Relaxed structures: P63mc BeO(10-10) on P42/mnm MgH2(101)

2 cells of BeO(10-10) on 1 of MgH2(101), with [0001] along [010]; the film is strained by +2.3% and −0.1% in the plane and −0.3% along its normal. The learned potential PET-MAD placed the film on the substrate, for up to three pairs of terminations. DFT then relaxed up to 6 Å on each side of the interface, with the rest of the substrate held and the rest of the film rigid, and the same atoms of each slab alone.

The interface (28 Be, 32 H, 16 Mg and 28 O atoms), relaxed in r2SCAN+rVV10:
104
Lattice="4.4675 0 0 0 5.3745 0 0 0 48" pbc="T T F"
H 0.845 2.51 6.662
H 1.387 5.19 6.664
Mg 0.18 0.994 7.481
Mg 2.058 3.679 7.482
H 3.077 2.025 8.132
H 3.623 4.713 8.132
H 0.866 0.812 9.239
H 1.374 3.503 9.242
Mg 2.267 1.924 9.921
Mg 4.435 4.611 9.921
H 3.086 0.348 10.676
H 3.609 3.038 10.68
H 1.389 1.826 11.664
H 0.848 4.51 11.661
Mg 2.234 0.242 12.404
Mg 0 2.93 12.404
H 3.596 1.375 13.161
H 3.106 4.062 13.161
H 1.362 0.137 14.131
H 0.872 2.824 14.131
Mg 0 1.269 14.888
Mg 2.234 3.956 14.888
H 3.106 2.401 15.645
H 3.596 5.088 15.645
H 0.872 1.163 16.614
H 1.362 3.851 16.614
Mg 2.234 2.295 17.371
Mg 0 4.983 17.371
H 3.106 0.74 18.128
H 3.596 3.427 18.128
H 1.362 2.19 19.098
H 0.872 4.877 19.098
Mg 2.234 0.634 19.855
Mg 0 3.322 19.855
H 3.596 1.757 20.597
H 3.107 4.449 20.596
H 1.383 0.538 21.591
H 0.851 3.219 21.599
Mg 4.422 1.626 22.329
Mg 2.276 4.344 22.323
H 3.659 0.054 23.129
H 3.04 2.745 23.091
H 0.833 1.584 24.041
H 1.38 4.295 24.026
Mg 2.05 2.701 24.789
Mg 0.214 0.013 24.929
H 3.223 1.077 25.403
H 3.515 3.713 25.453
O 1.272 0.807 26.754
Be 2.895 0.883 26.836
O 1.378 3.5 26.754
Be 2.998 3.591 26.878
Be 0.75 2.175 27.489
Be 0.798 4.851 27.539
O 3.541 2.215 27.557
O 3.562 4.924 27.556
O 1.314 2.183 29.085
Be 2.989 2.2 29.104
O 1.327 4.87 29.098
Be 3.001 4.892 29.116
Be 0.767 0.849 29.86
O 3.553 0.856 29.869
Be 0.77 3.525 29.862
O 3.555 3.542 29.865
O 1.32 0.847 31.413
Be 2.999 0.851 31.41
O 1.32 3.534 31.413
Be 2.999 3.538 31.41
Be 0.765 2.193 32.185
O 3.555 2.192 32.182
Be 0.765 4.88 32.185
O 3.555 4.88 32.182
O 1.32 2.19 33.735
Be 2.999 2.195 33.731
O 1.32 4.878 33.735
Be 2.999 4.882 33.731
Be 0.765 0.85 34.507
O 3.555 0.849 34.504
Be 0.765 3.537 34.507
O 3.555 3.536 34.504
O 1.32 0.847 36.057
Be 2.999 0.851 36.053
O 1.32 3.534 36.057
Be 2.999 3.538 36.053
Be 0.765 2.193 36.829
O 3.555 2.192 36.826
Be 0.765 4.88 36.829
O 3.555 4.88 36.826
O 1.325 2.192 38.381
Be 3.013 2.192 38.382
O 1.325 4.88 38.381
Be 3.013 4.88 38.382
Be 0.751 0.849 39.102
O 3.562 0.849 39.126
Be 0.751 3.536 39.102
O 3.562 3.536 39.126
O 1.325 0.849 40.732
O 1.325 3.536 40.732
Be 3.02 0.85 40.783
Be 3.02 3.537 40.783
Be 0.619 2.193 41.189
Be 0.619 4.88 41.189
O 3.594 2.193 41.402
O 3.594 4.88 41.402

The strained slab of P63mc BeO(10-10) alone (28 Be and 28 O atoms), relaxed in r2SCAN+rVV10:
56
Lattice="4.4675 0 0 0 5.3745 0 0 0 28" pbc="T T F"
O 1.361 0.86 6.708
O 1.361 3.548 6.708
Be 2.851 0.861 6.912
Be 2.851 3.548 6.912
Be 0.786 2.204 7.319
Be 0.786 4.891 7.319
O 3.556 2.204 7.376
O 3.556 4.891 7.376
O 1.33 2.204 8.989
Be 2.987 2.204 9.009
O 1.33 4.891 8.989
Be 2.987 4.891 9.009
Be 0.785 0.86 9.732
O 3.558 0.861 9.735
Be 0.785 3.547 9.732
O 3.558 3.548 9.735
O 1.324 0.858 11.294
Be 3.002 0.862 11.29
O 1.324 3.545 11.294
Be 3.002 3.55 11.29
Be 0.769 2.204 12.066
O 3.558 2.204 12.063
Be 0.769 4.892 12.066
O 3.558 4.891 12.063
O 1.324 2.201 13.616
Be 3.002 2.206 13.612
O 1.324 4.889 13.616
Be 3.002 4.893 13.612
Be 0.769 0.861 14.388
O 3.558 0.86 14.385
Be 0.769 3.548 14.388
O 3.558 3.547 14.385
O 1.324 0.858 15.938
Be 3.002 0.862 15.934
O 1.324 3.545 15.938
Be 3.002 3.55 15.934
Be 0.769 2.204 16.71
O 3.558 2.204 16.707
Be 0.769 4.892 16.71
O 3.558 4.891 16.707
O 1.328 2.204 18.261
Be 3.017 2.204 18.263
O 1.328 4.891 18.261
Be 3.017 4.891 18.263
Be 0.754 0.86 18.983
O 3.565 0.86 19.007
Be 0.754 3.548 18.983
O 3.565 3.547 19.007
O 1.328 0.86 20.613
O 1.328 3.547 20.613
Be 3.024 0.861 20.664
Be 3.024 3.548 20.664
Be 0.622 2.204 21.07
Be 0.622 4.891 21.07
O 3.598 2.204 21.282
O 3.598 4.892 21.282
